Relaxed point defects in AgCa2TaO6 (P21/m)

Each is one defect in a periodic cell, named by the atoms that it adds and removes. Nearby atoms may have rearranged, and its site needn't be the most stable one. Unless it was free, the lattice is the bulk crystal's, which may come from another functional.

Mg in place of one Ag atom (Ag7Ca16MgO48Ta8, charge -1), relaxed in r2SCAN:
80
Lattice="-4.6535 7.5187 -5.758 -4.6535 -7.5187 -5.758 -11.775 0 0.1625" pbc="T T T"
O -13.417 -0.341 -10.525
O -19.425 -0.411 -10.285
O -11.077 0.376 -9.452
O -17.004 0.371 -9.216
Ca -9.962 -1.835 -9.038
O -13.389 1.864 -8.859
O -7.527 1.881 -8.919
Ca -15.978 -1.848 -8.815
Ta -6.994 -3.753 -8.633
Ta -12.815 -0.016 -8.618
Ta -18.777 -0.019 -8.53
O -12.225 -1.889 -8.37
Ca -9.761 1.876 -8.309
O -18.202 -1.884 -8.172
Ca -15.641 1.873 -8.219
O -8.714 4.133 -7.862
O -8.726 -3.374 -7.834
O -14.58 -3.327 -7.792
O -14.538 -0.388 -7.82
O -8.718 -0.354 -7.772
O -14.61 4.086 -7.759
O -6.326 -4.129 -6.773
O -6.407 3.391 -6.754
O -12.253 -4.1 -6.676
O -12.229 0.345 -6.726
O -6.423 0.299 -6.67
O -12.271 3.408 -6.655
Ca -13.558 -1.846 -6.051
Ca -7.661 -1.823 -6.114
Ca -7.579 5.611 -6.132
O -9.801 -5.639 -6.024
O -9.827 1.866 -6.011
Ca -13.554 5.573 -5.969
O -15.705 -5.604 -5.912
O -15.731 1.856 -5.939
Ag -4.657 -0.015 -5.753
Ag -4.687 3.734 -5.776
Ag -10.529 -3.759 -5.698
Ag -10.563 -0.008 -5.675
Ag -10.534 3.747 -5.679
Ag -16.387 -3.75 -5.602
O -5.298 5.619 -5.566
Ca -7.44 -5.673 -5.376
O -11.274 -1.89 -5.355
O -5.368 -1.888 -5.388
Ca -7.537 1.85 -5.313
O -11.234 5.638 -5.348
Ca -13.464 -5.603 -5.245
Ca -13.442 1.84 -5.24
O -8.811 -3.409 -4.705
O -14.664 -0.312 -4.666
O -8.792 4.068 -4.724
O -14.665 -3.405 -4.638
O -8.935 -0.393 -4.567
O -14.755 4.094 -4.601
O -6.476 -4.106 -3.592
O -12.348 0.396 -3.582
O -6.497 3.306 -3.634
O -12.389 3.443 -3.579
O -12.351 -4.133 -3.525
O -6.584 0.361 -3.491
Ca -11.287 -1.892 -3.068
Ca -5.463 -1.871 -3.108
O -2.876 1.887 -3.148
O -8.844 1.878 -2.997
Ta -8.219 -3.774 -2.811
Ta -8.195 3.761 -2.81
Ta -14.094 -3.761 -2.73
Ta -14.059 0.016 -2.676
Ta -8.297 0.009 -2.708
Ca -5.111 1.852 -2.556
O -13.53 -1.887 -2.481
O -7.741 -1.878 -2.487
Ca -11.092 1.973 -2.425
O -4.057 -0.375 -2.132
O -10.072 -0.361 -1.762
O -1.607 0.353 -1.071
O -7.652 0.329 -0.824
Mg -11.579 -0.068 -0.091
Ag -5.872 0.001 0.075

Mg in place of one Ag atom (Ag7Ca16MgO48Ta8, charge +1), loosely relaxed in r2SCAN:
80
Lattice="-4.6535 7.5187 -5.758 -4.6535 -7.5187 -5.758 -11.775 0 0.1625" pbc="T T T"
Ag -15.179 -0.016 -11.42
Mg -9.503 -0.125 -10.952
O -13.401 -0.339 -10.525
O -19.391 -0.289 -10.37
O -11.005 0.308 -9.575
O -17.018 0.402 -9.224
O -13.304 1.868 -8.854
O -7.581 1.885 -8.901
Ca -10.088 -2.092 -8.832
Ca -15.942 -1.888 -8.813
Ta -18.795 -0.024 -8.556
Ta -12.801 -0.027 -8.627
O -18.203 -1.894 -8.301
O -12.302 -1.912 -8.309
Ca -15.591 1.889 -8.284
Ca -9.828 1.888 -8.263
O -14.512 -0.371 -7.854
O -8.741 -0.438 -7.869
O -8.705 -3.534 -7.82
O -8.727 4.157 -7.833
O -14.613 -3.398 -7.698
O -14.583 4.076 -7.749
O -12.138 0.394 -6.776
O -6.467 -3.929 -6.72
O -6.492 0.313 -6.718
O -12.224 3.422 -6.671
O -6.436 3.4 -6.743
O -12.295 -4.093 -6.617
Ca -13.509 -1.973 -6.097
Ca -7.696 -1.858 -6.141
Ca -7.673 5.519 -6.119
O -9.847 -5.645 -5.962
O -15.745 1.877 -6.002
O -9.794 1.877 -5.986
Ca -13.601 5.68 -6.003
Ag -4.744 0.029 -5.854
O -16.171 -5.647 -5.79
Ag -4.763 -3.642 -5.752
Ag -4.72 3.734 -5.775
Ag -10.556 -3.76 -5.66
Ag -10.508 0.001 -5.675
Ag -10.533 3.747 -5.656
O -5.432 -1.787 -5.367
Ca -13.389 1.948 -5.354
O -5.447 5.556 -5.368
Ca -7.536 -5.532 -5.348
O -11.245 -1.872 -5.347
Ca -7.527 1.852 -5.286
O -11.247 5.625 -5.341
Ca -13.37 -5.666 -5.206
O -14.755 -0.426 -4.789
O -8.825 -3.413 -4.69
O -8.83 4.081 -4.663
O -14.751 -3.439 -4.626
O -8.817 -0.353 -4.65
O -14.759 4.091 -4.618
O -6.459 -4.087 -3.625
O -12.364 0.322 -3.583
O -12.389 -4.133 -3.528
O -6.466 0.351 -3.512
O -12.354 3.328 -3.509
O -6.507 3.302 -3.53
O -2.813 1.816 -3.219
Ca -5.436 -1.83 -3.069
Ta -14.152 -0.091 -3.055
Ca -11.286 -1.901 -3.035
O -8.826 1.855 -3.023
Ta -2.357 -3.772 -2.904
Ta -8.193 -3.738 -2.803
Ta -8.229 -0.004 -2.76
Ta -14.091 3.749 -2.773
Ta -8.25 3.713 -2.789
O -7.667 -1.878 -2.492
Ca -5.072 1.846 -2.494
O -13.529 -1.855 -2.444
Ca -11.078 1.775 -2.378
O -3.861 -0.319 -2
O -9.954 -0.391 -1.936
O -7.623 0.326 -0.843
O -0.837 1.087 -0.849

Mg in place of one Ag atom (Ag7Ca16MgO48Ta8, atomic moments summing to 0.9 μB), relaxed in r2SCAN:
80
Lattice="-4.6535 7.5187 -5.758 -4.6535 -7.5187 -5.758 -11.775 0 0.1625" pbc="T T T"
O -13.407 -0.342 -10.538
O -19.461 -0.459 -10.25
O -11.082 0.372 -9.449
O -17.037 0.36 -9.248
Ca -9.981 -1.832 -9.027
O -13.383 1.863 -8.875
O -7.529 1.878 -8.911
Ca -15.979 -1.864 -8.827
Ta -6.992 -3.752 -8.627
Ta -12.819 -0.015 -8.624
Ta -7.007 -0.012 -8.648
O -12.238 -1.889 -8.372
Ca -9.773 1.887 -8.315
O -18.207 -1.88 -8.153
Ca -15.633 1.863 -8.235
O -8.705 4.141 -7.86
O -8.727 -3.375 -7.847
O -14.58 -3.336 -7.793
O -14.557 -0.376 -7.838
O -8.737 -0.357 -7.759
O -14.61 4.064 -7.752
O -6.328 -4.124 -6.769
O -6.403 3.409 -6.752
O -12.243 -4.098 -6.687
O -12.246 0.338 -6.723
O -6.41 0.311 -6.678
O -12.261 3.407 -6.666
Ca -13.555 -1.846 -6.068
Ca -7.662 -1.849 -6.091
Ca -7.61 5.578 -6.131
O -9.798 -5.637 -6.027
O -9.832 1.86 -6.014
Ca -13.529 5.559 -5.972
O -15.711 -5.601 -5.914
O -15.738 1.856 -5.948
Ag -4.657 -0.013 -5.75
Ag -4.673 3.734 -5.782
Ag -10.527 -3.758 -5.702
Ag -10.571 -0.009 -5.675
Ag -10.532 3.741 -5.684
Ag -16.39 -3.749 -5.596
O -5.248 5.636 -5.576
Ca -7.439 -5.681 -5.383
O -11.277 -1.891 -5.363
O -5.359 -1.884 -5.382
O -11.218 5.636 -5.361
Ca -13.435 -5.571 -5.256
Ca -13.442 1.873 -5.26
Ca -7.544 1.857 -5.306
O -8.82 -3.406 -4.705
O -14.672 -0.317 -4.662
O -8.793 4.057 -4.73
O -14.66 -3.409 -4.643
O -8.94 -0.394 -4.563
O -14.738 4.072 -4.614
O -6.474 -4.093 -3.603
O -12.329 0.402 -3.6
O -6.494 3.317 -3.649
O -12.389 3.457 -3.582
O -12.352 -4.145 -3.531
O -6.573 0.354 -3.477
Ca -11.259 -1.907 -3.077
Ca -5.467 -1.869 -3.096
O -2.863 1.881 -3.147
O -8.837 1.877 -3.001
Ta -8.219 -3.778 -2.818
Ta -8.194 3.76 -2.814
Ta -14.09 -3.758 -2.735
Ta -14.058 0.003 -2.717
Ta -8.294 0.009 -2.705
Ca -5.108 1.869 -2.558
O -13.51 -1.884 -2.493
O -7.751 -1.88 -2.489
Ca -11.08 1.989 -2.437
O -4.02 -0.381 -2.106
O -10.071 -0.363 -1.746
O -1.549 0.379 -1.112
O -7.652 0.327 -0.818
Mg -11.531 -0.069 -0.137
Ag -5.867 0.004 0.071
